Relaxed surfaces of LiGd2Os (Fm-3m)

Miller indices refer to the conventional cell with roughly a = 7.0 Å. A slab's termination, or an adsorbate's site, needn't be the most stable one. Unless it was free, the lattice is the bulk crystal's, which may come from another functional.

A (100) slab with N added as an adsorbate (6 Gd, 3 Li, 1 N and 3 Os atoms, net moment 43.4 μB), relaxed in RPBE with the first 9 atoms held:
13
Lattice="4.9928 0 0 0 4.9928 0 0 0 26.0114" pbc="T T F"
Gd 3.774 2.192 6.888
Li 1.266 4.689 6.898
Os 1.573 2.19 8.362
Gd 1.733 4.69 9.827
Gd 4.226 2.2 10.161
Li 1.73 2.163 11.772
Os 4.266 4.698 11.773
Gd 1.767 4.659 13.384
Gd 4.258 2.165 13.718
Os 1.733 1.84 15.271
Li 4.283 1.339 16.787
N 1.417 1.203 17.013
Gd 1.652 3.96 16.972

A (100) slab (6 Gd, 3 Li and 3 Os atoms, net moment 42.8 μB), relaxed in RPBE with the first 9 atoms held:
12
Lattice="4.9928 0 0 0 4.9928 0 0 0 26.0114" pbc="T T F"
Gd 3.774 2.192 6.888
Li 1.266 4.689 6.898
Os 1.573 2.19 8.362
Gd 1.733 4.69 9.827
Gd 4.226 2.2 10.161
Li 1.73 2.163 11.772
Os 4.266 4.698 11.773
Gd 1.767 4.659 13.384
Gd 4.258 2.165 13.718
Os 1.755 2.006 15.18
Li 4.244 1.697 16.644
Gd 1.746 4.201 16.657
